Relaxed point defects in Ga7AlP8 (F-43m)

Each is one defect in a periodic cell, named by the atoms that it adds and removes. Nearby atoms may have rearranged, and its site needn't be the most stable one. Unless it was free, the lattice is the bulk crystal's, which may come from another functional.

One P vacancy (Al4Ga28P31, charge +3), relaxed in r2SCAN:
63
Lattice="0 10.912 0 -10.912 0 0 0 0 10.912" pbc="T T T"
Ga -8.161 2.755 0.027
Ga -5.487 5.427 0.03
Al -0.015 5.427 -0.001
Al -5.488 10.901 0
Ga -10.614 0.302 0.295
Ga -3.031 7.884 0.302
P -6.816 1.366 1.366
P -1.395 1.392 1.393
P -9.549 4.101 1.367
P -4.095 4.082 1.366
P -6.834 6.819 1.365
P -1.342 6.795 1.396
P -9.525 9.521 1.392
P -4.121 9.571 1.396
Ga -5.465 2.734 2.732
Ga -8.182 5.452 2.733
Ga -8.159 0.028 2.756
Ga -10.886 2.756 2.756
Ga -2.762 5.43 2.76
Ga -5.486 8.151 2.76
Ga -0.014 8.198 2.758
Ga -2.721 10.903 2.757
P -9.549 1.366 4.103
P -4.095 1.365 4.081
P -6.822 4.095 4.087
P -1.368 4.093 4.092
P -9.553 6.823 4.081
P -4.103 6.812 4.111
P -6.821 9.548 4.092
P -1.368 9.551 4.098
Ga -5.483 0.026 5.426
Ga -8.179 2.739 5.442
Ga -2.756 2.756 5.429
Ga -10.891 5.433 5.426
Ga -8.16 8.16 5.428
Ga -2.727 8.189 5.424
Al -0.007 10.908 5.434
Al -5.471 5.447 5.462
P -6.825 1.375 6.811
P -1.335 1.398 6.794
P -9.544 4.092 6.813
P -4.091 4.102 6.823
P -6.814 6.827 6.824
P -1.397 6.791 6.794
P -4.126 9.519 6.793
P -9.516 9.581 6.795
Ga -3.03 0.305 7.88
Ga -10.608 7.884 7.88
Ga -8.149 0.005 8.183
Ga -5.481 2.758 8.161
Ga -0.001 2.766 8.184
Ga -8.158 5.434 8.161
Ga -2.721 5.428 8.197
Ga -5.489 8.197 8.198
P -9.521 1.394 9.514
P -6.823 4.092 9.549
P -1.365 4.088 9.547
P -4.125 6.792 9.525
P -6.828 9.554 9.548
P -4.126 1.386 9.577
P -9.529 6.79 9.579
Ga -2.726 2.756 10.901
Ga -8.159 8.191 10.901

One P vacancy (Al4Ga28P31, charge -3), loosely relaxed in r2SCAN:
63
Lattice="0 10.912 0 -10.912 0 0 0 0 10.912" pbc="T T T"
Al -5.45 0.016 0.025
Al -10.9 5.465 0.025
Ga -5.432 5.483 0.017
Ga -2.699 2.724 0.086
Ga -8.193 8.217 0.085
Ga -2.645 8.271 0.079
P -1.301 1.267 1.239
P -9.652 9.616 1.237
P -6.842 1.375 1.373
P -9.543 4.074 1.375
P -4.084 4.133 1.404
P -6.784 6.832 1.404
P -1.338 6.822 1.421
P -4.093 9.578 1.421
Ga -2.685 0.098 2.701
Ga -5.46 2.738 2.732
Ga -0.064 2.666 2.661
Ga -8.179 5.456 2.731
Ga -10.82 8.231 2.701
Ga -8.253 10.854 2.658
Ga -2.692 5.485 2.765
Ga -5.43 8.222 2.765
P -9.56 1.357 4.076
P -4.085 1.398 4.123
P -6.807 4.11 4.115
P -1.333 4.111 4.1
P -9.518 6.833 4.121
P -4.062 6.853 4.141
P -6.807 9.582 4.096
P -1.339 9.579 4.081
Ga -8.192 2.723 5.449
Al -10.908 0.01 5.479
Ga -5.433 0.023 5.486
Ga -2.7 2.778 5.461
Ga -10.891 5.484 5.486
Al -5.434 5.483 5.488
Ga -8.139 8.217 5.459
Ga -2.676 8.241 5.497
P -6.811 1.387 6.838
P -1.346 1.435 6.81
P -9.528 4.104 6.838
P -9.482 9.57 6.807
P -4.067 4.134 6.854
P -6.784 6.849 6.854
P -1.299 6.884 6.878
P -4.033 9.617 6.879
Ga -8.216 0.081 8.243
Ga -10.833 2.699 8.244
Ga -5.466 2.774 8.211
Ga -8.142 5.449 8.211
Ga -2.684 5.505 8.227
Ga -5.411 8.23 8.227
Ga -2.654 0.14 8.281
Ga -10.773 8.259 8.277
P -9.687 1.227 9.649
P -4.126 1.445 9.587
P -6.821 4.094 9.595
P -1.348 4.096 9.575
P -9.47 6.79 9.586
P -4.047 6.868 9.61
P -6.819 9.568 9.575
Ga -1.277 9.634 9.587
Ga -8.263 2.654 10.847

One P vacancy (Al4Ga28P31, charge +1), loosely relaxed in r2SCAN:
63
Lattice="0 10.912 0 -10.912 0 0 0 0 10.912" pbc="T T T"
Ga -8.199 2.719 0.002
Ga -5.491 5.424 0.021
Ga -2.985 7.929 0.256
P -1.366 1.326 1.307
P -9.591 9.553 1.307
P -6.816 1.368 1.352
P -9.549 4.101 1.352
P -4.095 4.083 1.367
P -6.833 6.823 1.365
P -1.344 6.794 1.398
P -4.12 9.571 1.396
Ga -8.201 0.021 2.697
Ga -2.703 0.014 2.734
Ga -10.897 2.713 2.696
Ga -5.462 2.727 2.73
Ga -8.19 5.458 2.728
Ga -10.903 8.214 2.734
Ga -2.752 5.425 2.766
Ga -5.49 8.165 2.764
P -9.542 1.375 4.078
P -4.082 1.369 4.087
P -6.816 4.103 4.082
P -1.353 4.083 4.101
P -9.55 6.835 4.087
P -4.099 6.818 4.111
P -6.83 9.564 4.101
P -1.361 9.556 4.095
Al -10.901 0.018 5.439
Ga -8.173 2.743 5.437
Ga -5.425 0.018 5.471
Ga -2.729 2.723 5.465
Ga -10.899 5.488 5.469
Al -5.464 5.452 5.466
Ga -8.191 8.186 5.462
Ga -2.728 8.19 5.453
P -6.802 1.383 6.806
P -1.329 1.37 6.822
P -9.534 4.114 6.805
P -4.08 4.1 6.82
P -6.818 6.836 6.82
P -9.544 9.589 6.816
P -1.367 6.877 6.86
P -4.037 9.551 6.863
Ga -8.162 0.027 8.161
Ga -5.425 2.717 8.172
Ga -10.889 2.754 8.162
Ga -8.197 5.488 8.172
Ga -2.703 5.45 8.177
Ga -5.466 8.213 8.175
Ga -0.02 8.312 8.222
Ga -2.594 10.885 8.238
P -9.552 1.363 9.512
P -6.834 4.081 9.539
P -1.363 4.086 9.54
P -4.126 6.791 9.524
P -6.83 9.554 9.54
P -4.052 1.328 9.559
P -9.587 6.863 9.558
Ga -0.065 10.853 10.747
Ga -2.73 2.731 10.909
Al -0.006 5.446 10.893
Ga -8.186 8.189 10.909
Al -5.47 10.91 10.894

One P vacancy (Al4Ga28P31, charge -1), loosely relaxed in r2SCAN:
63
Lattice="0 10.912 0 -10.912 0 0 0 0 10.912" pbc="T T T"
Ga -2.7 2.72 0.013
Al -0.007 5.455 0.026
Ga -8.187 8.21 0.012
Ga -10.911 10.906 0.014
Al -5.452 10.903 0.026
P -4.071 4.129 1.307
P -6.782 6.839 1.309
P -6.83 1.409 1.358
P -1.332 1.371 1.397
P -9.502 4.076 1.357
P -1.376 6.82 1.388
P -4.086 9.533 1.388
P -9.535 9.574 1.4
Ga -2.762 0.045 2.736
Ga -5.673 3.067 2.683
Ga -7.848 5.238 2.677
Ga -2.766 5.464 2.749
Ga -10.864 8.145 2.736
Ga -5.443 8.144 2.748
Ga -8.176 0.066 2.765
Ga -10.843 2.73 2.766
P -4.22 1.496 4.044
P -9.411 6.69 4.044
P -1.361 4.089 4.085
P -6.818 9.547 4.085
P -1.366 9.541 4.105
P -9.391 1.516 4.181
P -4.259 6.651 4.158
Ga -5.475 0.039 5.442
Al -10.851 0.058 5.43
Ga -2.755 2.727 5.433
Al -5.844 5.063 5.399
Ga -10.869 5.434 5.441
Ga -2.794 8.112 5.425
Ga -8.177 8.154 5.434
Ga -7.831 3.079 5.542
P -1.378 1.356 6.793
P -4.147 4.052 6.795
P -6.854 6.76 6.795
P -1.359 6.805 6.78
P -9.551 9.53 6.791
P -4.102 9.547 6.779
P -6.806 1.349 6.872
P -9.559 4.105 6.874
Ga -2.741 5.445 8.127
Ga -5.461 8.167 8.129
Ga -5.428 2.681 8.225
Ga -0.018 2.724 8.164
Ga -8.226 5.483 8.227
Ga -0.013 8.183 8.162
Ga -8.182 10.889 8.164
Ga -2.724 10.892 8.162
P -9.576 1.332 9.517
P -6.819 4.089 9.542
P -1.372 4.087 9.54
P -4.065 6.841 9.495
P -6.819 9.538 9.54
P -1.359 9.547 9.543
P -4.058 1.327 9.584
P -9.581 6.851 9.586
Ga -8.209 2.699 10.863
Ga -5.424 5.486 10.851
Ga -2.718 8.189 10.91

One P vacancy (Al4Ga28P31, charge -2, atomic moments summing to 0.5 μB), loosely relaxed in r2SCAN:
63
Lattice="0 10.912 0 -10.912 0 0 0 0 10.912" pbc="T T T"
Ga -10.897 0.012 0.012
Al -5.453 0.026 0.039
Ga -8.154 2.758 0.034
Al -10.882 5.455 0.037
P -4.058 4.097 1.331
P -6.807 6.848 1.332
P -1.329 1.385 1.382
P -1.363 6.833 1.366
P -4.075 9.542 1.366
P -9.522 9.58 1.383
P -6.767 1.466 1.45
P -9.446 4.143 1.451
Ga -2.716 0.013 2.725
Ga -2.751 5.476 2.731
Ga -10.893 8.193 2.725
Ga -5.432 8.156 2.734
Ga -8.16 0.065 2.761
Ga -10.845 2.748 2.761
Ga -5.468 3.013 2.922
Ga -7.904 5.442 2.919
P -4.098 1.37 4.092
P -1.371 4.088 4.094
P -4.244 6.662 4.125
P -9.54 6.811 4.095
P -6.821 9.538 4.094
P -1.365 9.542 4.107
P -9.445 1.465 4.164
Al -5.969 4.93 4.972
Al -10.866 0.041 5.447
Ga -7.898 3.015 5.42
Ga -2.804 8.106 5.397
Ga -5.466 0.005 5.464
Ga -2.733 2.705 5.47
Ga -10.904 5.442 5.466
Ga -8.201 8.174 5.471
P -4.226 4.068 6.675
P -6.839 6.678 6.675
P -6.826 1.344 6.841
P -1.347 1.358 6.841
P -9.565 4.082 6.843
P -1.396 6.808 6.796
P -4.101 9.512 6.797
P -9.549 9.559 6.841
Ga -2.809 5.421 8.089
Ga -5.488 8.098 8.088
Ga -8.162 0.007 8.201
Ga -10.9 2.745 8.201
Ga -5.436 2.695 8.165
Ga -8.213 5.472 8.166
Ga -0.023 8.176 8.166
Ga -2.731 10.885 8.166
P -6.814 4.093 9.522
P -1.375 4.111 9.534
P -4.108 6.8 9.508
P -6.796 9.533 9.535
P -4.068 1.344 9.557
P -9.529 1.378 9.579
P -9.562 6.84 9.559
P -1.359 9.548 9.554
Ga -2.702 2.732 10.9
Ga -5.454 5.451 10.902
Ga -8.174 8.206 10.903
Ga -2.738 8.168 10.884

One P vacancy (Al4Ga28P31, charge -4, atomic moments summing to 0.5 μB), loosely relaxed in r2SCAN:
63
Lattice="0 10.912 0 -10.912 0 0 0 0 10.912" pbc="T T T"
Al -5.449 0.009 0.028
Al -10.907 5.466 0.027
Ga -2.716 2.714 0.073
Ga -8.202 8.201 0.074
P -1.309 1.316 1.285
P -9.599 9.607 1.287
P -6.851 1.368 1.364
P -9.548 4.065 1.364
P -4.094 4.134 1.385
P -6.782 6.821 1.384
P -1.345 6.85 1.384
P -4.066 9.572 1.386
Ga -2.693 0.086 2.693
Ga -5.468 2.738 2.715
Ga -0.059 2.693 2.695
Ga -8.18 5.449 2.716
Ga -2.69 5.498 2.729
Ga -10.832 8.223 2.692
Ga -5.418 8.225 2.729
Ga -8.22 10.857 2.695
P -9.564 1.351 4.091
P -4.098 1.392 4.109
P -6.818 4.098 4.117
P -1.348 4.133 4.107
P -9.525 6.819 4.109
P -4.066 6.85 4.125
P -6.781 9.568 4.108
P -1.348 9.568 4.08
Ga -2.712 2.771 5.447
Ga -8.145 8.204 5.447
Ga -5.435 0.026 5.498
Al -0.006 0 5.489
Ga -8.204 2.712 5.468
Ga -10.889 5.479 5.498
Al -5.438 5.477 5.481
Ga -2.686 8.226 5.5
P -1.393 1.407 6.795
P -9.509 9.524 6.794
P -6.839 1.369 6.861
P -9.546 4.078 6.861
P -4.074 4.124 6.853
P -6.79 6.843 6.853
P -1.307 6.868 6.875
P -4.046 9.606 6.873
Ga -8.271 0.035 8.234
Ga -10.881 2.646 8.233
Ga -5.476 2.762 8.215
Ga -8.153 5.441 8.215
Ga -2.693 5.505 8.227
Ga -5.41 8.223 8.228
Ga -2.611 0.033 8.345
Ga -10.882 8.307 8.346
P -4.132 1.421 9.571
P -6.83 4.086 9.598
P -1.352 4.081 9.57
P -9.495 6.784 9.572
P -4.015 6.9 9.605
P -6.835 9.565 9.57
P -9.779 1.139 9.663
Ga -0.882 10.035 9.812
Ga -8.292 2.623 10.824
Ga -2.489 8.429 10.819
Ga -5.419 5.496 10.885

One Ga vacancy (Al4Ga27P32, charge -3), relaxed in r2SCAN:
63
Lattice="0 10.912 0 -10.912 0 0 0 0 10.912" pbc="T T T"
Al -0.004 5.453 0.007
Al -5.458 10.907 0.007
Ga -2.68 2.684 0.069
Ga -8.227 8.231 0.069
P -1.252 1.3 1.257
P -1.347 6.862 1.35
P -9.611 9.658 1.257
P -6.833 1.36 1.366
P -9.549 4.078 1.366
P -4.09 4.103 1.362
P -6.807 6.821 1.361
P -4.049 9.564 1.35
Ga -2.653 0.098 2.657
Ga -5.454 2.722 2.717
Ga -0.064 2.684 2.682
Ga -8.187 5.456 2.717
Ga -2.7 5.48 2.704
Ga -5.431 8.21 2.704
Ga -10.813 8.257 2.658
Ga -8.227 10.846 2.684
P -9.558 1.354 4.082
P -4.089 1.363 4.093
P -6.824 4.085 4.098
P -1.357 4.103 4.094
P -9.548 6.82 4.094
P -4.084 6.825 4.089
P -6.807 9.553 4.093
P -1.347 9.563 4.052
Ga -2.701 8.21 5.435
Ga -5.458 0.011 5.461
Ga -8.201 2.709 5.463
Ga -2.712 2.722 5.458
Ga -10.9 5.452 5.461
Al -5.455 5.456 5.461
Ga -8.188 8.198 5.458
Al -0.004 10.906 5.461
P -6.837 1.346 6.841
P -1.361 1.361 6.839
P -9.565 4.073 6.84
P -4.093 4.084 6.83
P -6.826 6.818 6.831
P -1.357 6.819 6.81
P -9.549 9.549 6.839
P -4.091 9.554 6.811
Ga -5.46 2.709 8.205
Ga -8.202 5.45 8.205
Ga -2.713 5.457 8.192
Ga -5.453 8.198 8.192
Ga -0.065 8.231 8.229
Ga -2.68 10.845 8.23
Ga -8.262 0.064 8.267
Ga -10.846 2.648 8.267
P -4.077 1.353 9.561
P -6.838 4.074 9.568
P -1.363 4.077 9.554
P -9.557 6.833 9.561
P -4.09 6.82 9.554
P -6.834 9.547 9.554
P -1.253 9.657 9.613
P -9.699 1.211 9.703
Ga -2.654 8.257 10.816
Ga -8.263 2.647 10.851
Ga -5.458 5.452 10.904

One Ga vacancy (Al4Ga27P32, charge -2, atomic moments summing to 0.5 μB), relaxed in r2SCAN:
63
Lattice="0 10.912 0 -10.912 0 0 0 0 10.912" pbc="T T T"
Ga -5.463 5.448 0.01
Al -0.005 5.445 0.003
Al -5.465 10.906 0.003
Ga -2.691 2.697 0.064
Ga -8.213 8.22 0.065
P -1.292 1.283 1.243
P -9.628 9.619 1.243
P -6.835 1.365 1.355
P -9.544 4.075 1.355
P -4.09 4.101 1.371
P -6.81 6.82 1.371
P -1.348 6.833 1.371
P -4.078 9.562 1.372
Ga -2.673 0.084 2.669
Ga -5.46 2.724 2.72
Ga -0.045 2.675 2.658
Ga -8.186 5.45 2.72
Ga -2.714 5.47 2.728
Ga -10.826 8.237 2.669
Ga -5.442 8.196 2.728
Ga -8.235 10.865 2.658
P -9.563 1.348 4.068
P -4.089 1.368 4.095
P -6.822 4.088 4.098
P -1.351 4.092 4.088
P -9.542 6.821 4.095
P -4.08 6.83 4.111
P -6.818 9.559 4.088
P -1.346 9.565 4.051
Ga -8.2 2.711 5.447
Ga -2.691 8.22 5.442
Ga -5.457 0.023 5.462
Ga -2.717 2.733 5.455
Ga -10.887 5.454 5.462
Al -5.453 5.456 5.466
Ga -8.176 8.194 5.455
Al -0.004 10.907 5.455
P -6.837 1.356 6.832
P -1.342 1.387 6.826
P -9.554 4.075 6.832
P -4.083 4.097 6.834
P -6.813 6.827 6.833
P -1.349 6.835 6.828
P -9.524 9.569 6.826
P -4.075 9.561 6.828
Ga -2.697 0.036 8.214
Ga -5.467 2.728 8.189
Ga -8.182 5.444 8.189
Ga -2.705 5.46 8.201
Ga -10.875 8.214 8.214
Ga -5.449 8.205 8.201
Ga -8.245 0.078 8.265
Ga -10.831 2.666 8.265
P -4.099 1.381 9.565
P -6.832 4.078 9.565
P -1.362 4.074 9.553
P -9.53 6.812 9.565
P -4.092 6.818 9.559
P -6.836 9.547 9.553
P -1.348 9.563 9.561
P -9.697 1.213 9.689
Ga -8.259 2.651 10.841
Ga -2.705 8.207 10.907

One Al vacancy (Al3Ga28P32, charge -3), relaxed in r2SCAN:
63
Lattice="0 10.912 0 -10.912 0 0 0 0 10.912" pbc="T T T"
Ga -2.739 2.738 0
Al -0.009 5.457 0.008
Ga -8.171 8.17 0
Ga -2.744 8.166 0.001
Al -5.453 10.901 0.007
P -6.819 1.361 1.352
P -1.369 1.361 1.369
P -9.549 4.089 1.351
P -4.097 4.092 1.382
P -6.818 6.812 1.383
P -1.38 6.804 1.378
P -9.548 9.539 1.37
P -4.105 9.532 1.377
Ga -0.001 2.739 2.738
Ga -0.002 8.166 2.743
Ga -8.17 10.908 2.738
Ga -2.743 10.907 2.742
Ga -5.527 2.775 2.771
Ga -8.135 5.381 2.771
Ga -2.81 5.525 2.808
Ga -5.384 8.101 2.806
P -9.554 1.355 4.096
P -4.096 1.384 4.096
P -1.384 4.093 4.096
P -9.525 6.814 4.096
P -6.816 9.525 4.095
P -1.378 9.531 4.104
P -6.708 4.202 4.161
P -4.246 6.665 4.245
Ga -8.112 2.798 5.354
Ga -2.808 8.101 5.383
Ga -5.454 0 5.454
Ga -2.772 2.776 5.527
Ga -10.909 5.456 5.453
Ga -8.133 8.139 5.526
Al -0.008 10.902 5.452
P -4.164 4.203 6.705
P -6.707 6.747 6.705
P -6.803 1.406 6.802
P -1.353 1.36 6.819
P -9.503 4.107 6.802
P -1.384 6.812 6.816
P -4.096 9.526 6.815
P -9.549 9.557 6.818
Ga -5.355 2.798 8.11
Ga -2.773 5.382 8.132
Ga -8.111 5.555 8.11
Ga -5.527 8.138 8.132
Ga -8.155 0.022 8.154
Ga -10.888 2.755 8.154
Ga 0 8.17 8.17
Ga -2.739 10.909 8.17
P -9.536 1.375 9.535
P -6.801 4.108 9.502
P -1.353 4.09 9.548
P -4.096 6.813 9.523
P -1.37 9.539 9.547
P -6.819 9.556 9.548
P -4.098 1.355 9.554
P -9.555 6.81 9.554
Ga -10.906 0.002 10.905
Ga -8.153 2.755 10.886
Ga -5.454 5.457 10.909

One Al vacancy (Al3Ga28P32, charge -2, atomic moments summing to 0.5 μB), relaxed in r2SCAN:
63
Lattice="0 10.912 0 -10.912 0 0 0 0 10.912" pbc="T T T"
Al -0.011 5.467 0.009
Al -5.441 10.899 0.008
P -6.806 1.378 1.372
P -1.354 1.371 1.371
P -9.531 4.103 1.371
P -4.072 4.11 1.368
P -6.8 6.836 1.368
P -1.381 6.814 1.371
P -4.095 9.529 1.371
P -9.537 9.554 1.37
Ga -8.162 0.004 2.745
Ga -10.904 2.747 2.746
Ga -0.011 8.186 2.724
Ga -2.724 10.901 2.724
Ga -5.423 2.761 2.76
Ga -8.152 5.487 2.76
Ga -2.793 5.535 2.805
Ga -5.374 8.116 2.804
P -9.553 1.356 4.105
P -4.069 1.36 4.103
P -6.8 4.113 4.112
P -1.384 4.092 4.094
P -9.552 6.843 4.102
P -6.817 9.525 4.093
P -1.377 9.533 4.1
P -4.243 6.667 4.234
Ga -8.159 2.751 5.448
Ga -0.002 5.45 5.45
Ga -2.804 8.105 5.38
Ga -2.758 2.765 5.521
Ga -8.146 8.153 5.519
Ga -5.46 10.908 5.45
Al -0.013 10.896 5.465
P -4.183 4.162 6.69
P -6.75 6.727 6.689
P -6.804 1.38 6.826
P -1.355 1.359 6.826
P -9.532 4.106 6.827
P -1.381 6.814 6.805
P -4.094 9.529 6.804
P -9.55 9.554 6.826
Ga -5.367 2.779 8.126
Ga -2.784 5.4 8.102
Ga -8.131 5.541 8.126
Ga -5.507 8.126 8.1
Ga -8.168 0.009 8.176
Ga -10.901 2.741 8.177
Ga -0.004 8.171 8.174
Ga -2.736 10.904 8.174
P -6.802 4.107 9.505
P -1.365 4.099 9.538
P -4.103 6.807 9.508
P -6.81 9.543 9.538
P -1.366 9.542 9.549
P -9.529 1.38 9.555
P -4.093 1.354 9.556
P -9.555 6.815 9.556
Ga -10.903 0.005 10.908
Ga -2.726 2.734 10.906
Ga -8.145 2.765 10.9
Ga -5.454 5.455 10.901
Ga -8.175 8.182 10.905
Ga -2.744 8.166 10.898

One interstitial P atom (Al4Ga28P33, charge +1), loosely relaxed in r2SCAN:
65
Lattice="0 10.912 0 -10.912 0 0 0 0 10.912" pbc="T T T"
Ga -2.744 2.794 0.037
P -6.917 1.294 1.31
P -9.553 4.081 1.325
P -6.92 6.857 1.331
P -1.246 6.917 1.258
P -9.573 9.579 1.335
P -4.131 9.573 1.337
P -1.384 1.388 1.365
P -4.367 4.103 1.358
Ga -5.598 8.281 2.632
Ga -2.763 0.018 2.704
Ga -10.759 2.594 2.687
Ga -5.645 2.623 2.707
Ga -8.23 5.455 2.71
Ga -10.871 8.247 2.731
Ga -8.21 10.871 2.728
Ga -1.859 5.375 2.767
P -3.952 4.953 3.356
P -4.133 1.387 4.05
P -9.521 1.27 4.117
P -6.936 4.062 4.087
P -9.547 6.845 4.086
P -4.399 6.954 4.124
P -1.406 9.549 4.056
P -6.855 9.574 4.099
P -0.991 3.897 4.242
Ga -5.464 0.02 5.441
Ga -2.765 2.78 5.394
Ga -2.749 8.175 5.413
Ga -8.231 2.697 5.482
Al -5.603 5.438 5.484
Ga -10.784 5.485 5.55
Ga -8.207 8.209 5.465
Al -0.061 10.899 5.459
P -6.819 1.367 6.823
P -1.419 1.378 6.795
P -4.118 4.127 6.788
P -6.892 6.83 6.847
P -1.39 6.807 6.784
P -9.591 9.559 6.812
P -4.111 9.551 6.798
P -9.525 4.075 6.896
Ga -8.218 0.016 8.157
Ga -2.755 0.021 8.186
Ga -5.453 2.749 8.167
Ga -0.062 2.721 8.175
Ga -8.195 5.459 8.217
Ga -2.766 5.476 8.165
Ga -5.496 8.201 8.152
Ga -0.041 8.195 8.157
P -9.597 1.365 9.521
P -6.839 4.087 9.535
P -1.404 4.123 9.538
P -9.572 6.838 9.505
P -4.137 6.835 9.527
P -1.402 9.547 9.543
P -6.851 9.563 9.509
P -4.112 1.407 9.571
Al -10.876 5.45 10.843
Al -5.495 0.007 10.872
Ga -0.041 0.017 10.889
Ga -8.213 2.714 10.867
Ga -5.574 5.537 10.857
Ga -8.242 8.221 10.86
Ga -2.805 8.201 10.889

One interstitial P atom (Al4Ga28P33, charge -1), loosely relaxed in r2SCAN:
65
Lattice="0 10.912 0 -10.912 0 0 0 0 10.912" pbc="T T T"
Ga -5.442 5.425 0.017
Al -5.473 10.858 0.008
P -1.359 1.326 1.337
P -4.07 3.969 1.285
P -9.536 4.053 1.341
P -6.865 6.813 1.322
P -1.299 6.805 1.308
P -9.551 9.528 1.339
P -6.833 1.322 1.363
P -4.076 9.502 1.365
Ga -2.51 5.274 2.557
Ga -10.885 2.681 2.702
Ga -5.47 2.714 2.732
Ga -8.171 5.413 2.716
Ga -10.877 8.153 2.709
Ga -5.483 8.184 2.71
Ga -8.233 10.905 2.729
Ga -2.72 10.884 2.717
P -4.479 5.979 3.292
P -9.583 1.327 4.082
P -4.09 1.327 4.079
P -6.885 4.017 4.122
P -1.297 4.024 4.086
P -9.537 6.79 4.079
P -6.88 9.563 4.063
P -1.296 9.556 4.061
P -4.48 7.57 4.85
Ga -8.23 2.67 5.439
Ga -2.728 2.7 5.432
Ga -10.874 5.42 5.445
Al -5.461 5.449 5.405
Ga -5.454 10.867 5.445
Ga -8.169 8.149 5.46
Al -10.897 10.892 5.464
Ga -2.518 8.309 5.586
P -6.83 1.337 6.797
P -1.374 1.33 6.815
P -9.554 4.045 6.826
P -4.086 4.086 6.773
P -6.876 6.741 6.848
P -1.302 6.778 6.84
P -9.539 9.518 6.82
P -4.074 9.587 6.887
Ga -5.467 2.726 8.145
Ga -2.748 0.02 8.227
Ga -0.012 2.694 8.17
Ga -8.218 5.424 8.2
Ga -2.733 5.427 8.16
Ga -5.468 8.14 8.154
Ga -10.887 8.155 8.193
Ga -8.167 10.882 8.178
P -9.549 1.331 9.532
P -4.138 1.331 9.536
P -1.377 4.049 9.533
P -6.82 4.074 9.542
P -9.573 6.779 9.543
P -4.093 6.784 9.535
P -6.831 9.501 9.544
P -1.368 9.524 9.534
Ga -2.743 2.634 10.849
Ga -8.166 2.687 10.892
Al -10.9 5.403 10.883
Ga -8.226 8.138 10.881
Ga -2.724 8.146 10.892
Ga -10.91 10.874 10.893

One interstitial P atom (Al4Ga28P33, charge -3), loosely relaxed in r2SCAN:
65
Lattice="0 10.912 0 -10.912 0 0 0 0 10.912" pbc="T T T"
Al -5.431 0.039 0.003
Ga -2.67 8.101 0.031
Al -0.047 5.53 0.052
P -1.301 1.343 1.302
P -4.129 4.02 1.286
P -9.585 4.119 1.293
P -6.825 6.853 1.333
P -4.064 9.489 1.251
P -6.837 1.353 1.372
P -9.55 9.537 1.353
P -1.473 6.706 1.476
Ga -2.534 10.646 2.536
Ga -8.33 5.554 2.64
Ga -5.272 2.5 2.707
Ga -10.889 2.747 2.691
Ga -0.028 8.103 2.671
Ga -5.437 8.214 2.694
Ga -8.201 10.903 2.73
Ga -3.117 5.099 3.109
P -3.829 0.937 3.845
P -9.535 1.396 4.078
P -1.3 4.027 4.136
P -7.038 4.419 4.067
P -9.593 6.87 4.077
P -6.823 9.547 4.076
P -1.248 9.49 4.068
P -4.16 6.909 4.163
P -4.765 3.463 4.711
Ga -2.747 2.55 5.317
Ga -5.357 0.005 5.354
Al -0.004 0.042 5.433
Ga -8.146 2.858 5.359
Ga -8.2 8.199 5.444
Ga -2.693 8.216 5.44
Ga -10.899 5.463 5.455
Al -5.512 5.513 5.528
P -6.7 1.476 6.7
P -1.376 1.36 6.832
P -9.538 4.105 6.824
P -1.331 6.855 6.828
P -9.516 9.619 6.796
P -4.076 9.55 6.822
P -6.862 6.887 6.871
P -4.041 4.399 7.032
Ga -8.078 0.101 8.078
Ga -5.353 2.854 8.143
Ga -10.91 2.759 8.165
Ga -8.205 5.488 8.205
Ga -10.874 8.233 8.156
Ga -5.441 8.206 8.204
Ga -2.723 10.904 8.198
Ga -2.642 5.555 8.33
P -9.493 1.388 9.493
P -4.074 1.392 9.535
P -6.822 4.104 9.534
P -6.797 9.621 9.519
P -1.284 4.123 9.582
P -9.564 6.856 9.566
P -4.077 6.872 9.593
P -1.353 9.536 9.553
Ga -10.849 0.007 10.85
Ga -2.681 2.746 10.879
Ga -8.167 2.762 10.909
Ga -5.454 5.462 10.896
Ga -8.154 8.232 10.876

One interstitial P atom (Al4Ga28P33, charge +2, atomic moments summing to 0.5 μB), loosely relaxed in r2SCAN:
65
Lattice="0 10.912 0 -10.912 0 0 0 0 10.912" pbc="T T T"
Ga -8.217 2.697 0.012
Ga -2.748 8.165 0.007
P -1.336 6.836 1.344
P -4.077 9.576 1.344
P -6.849 1.337 1.36
P -1.366 1.355 1.367
P -4.116 4.04 1.38
P -9.577 4.065 1.36
P -6.872 6.799 1.38
P -9.558 9.549 1.368
P -5.127 5.782 2.4
Ga -8.217 0.012 2.738
Ga -2.73 0.012 2.734
Ga -10.903 2.696 2.737
Ga -10.901 8.186 2.734
Ga -5.484 8.391 2.75
Ga -5.505 2.633 2.768
Ga -8.28 5.41 2.767
Ga -2.521 5.43 2.751
P -9.569 1.345 4.106
P -4.098 1.334 4.115
P -1.331 4.03 4.147
P -6.861 4.053 4.106
P -9.58 6.816 4.114
P -4.105 6.809 4.14
P -6.884 9.581 4.146
P -1.353 9.561 4.069
Ga -5.475 0.006 5.481
Ga -8.215 2.697 5.476
Ga -2.751 2.698 5.483
Ga -10.907 5.439 5.482
Al -5.507 5.407 5.506
Ga -8.216 8.163 5.483
Ga -2.645 8.269 5.52
Al -0.011 10.903 5.471
P -6.84 1.348 6.83
P -1.381 1.343 6.832
P -9.565 4.072 6.828
P -4.106 4.07 6.828
P -6.844 6.808 6.827
P -1.368 6.808 6.824
P -9.571 9.533 6.832
P -4.106 9.546 6.823
Ga -5.471 2.7 8.166
Ga -0.009 2.705 8.178
Ga -8.214 5.443 8.165
Ga -2.735 5.437 8.16
Ga -5.478 8.179 8.159
Ga -0.015 8.181 8.197
Ga -8.208 10.904 8.179
Ga -2.733 10.899 8.196
P -9.569 1.344 9.55
P -4.112 1.354 9.546
P -6.881 4.033 9.508
P -1.359 4.101 9.524
P -9.559 6.802 9.545
P -4.082 6.832 9.506
P -6.812 9.554 9.525
P -1.389 9.525 9.562
Ga -5.485 5.431 10.7
Ga -2.651 2.656 10.823
Ga -8.257 8.261 10.824
Al -5.477 0.002 10.907
Al -10.911 5.437 10.906
Ga -0.018 10.895 10.9
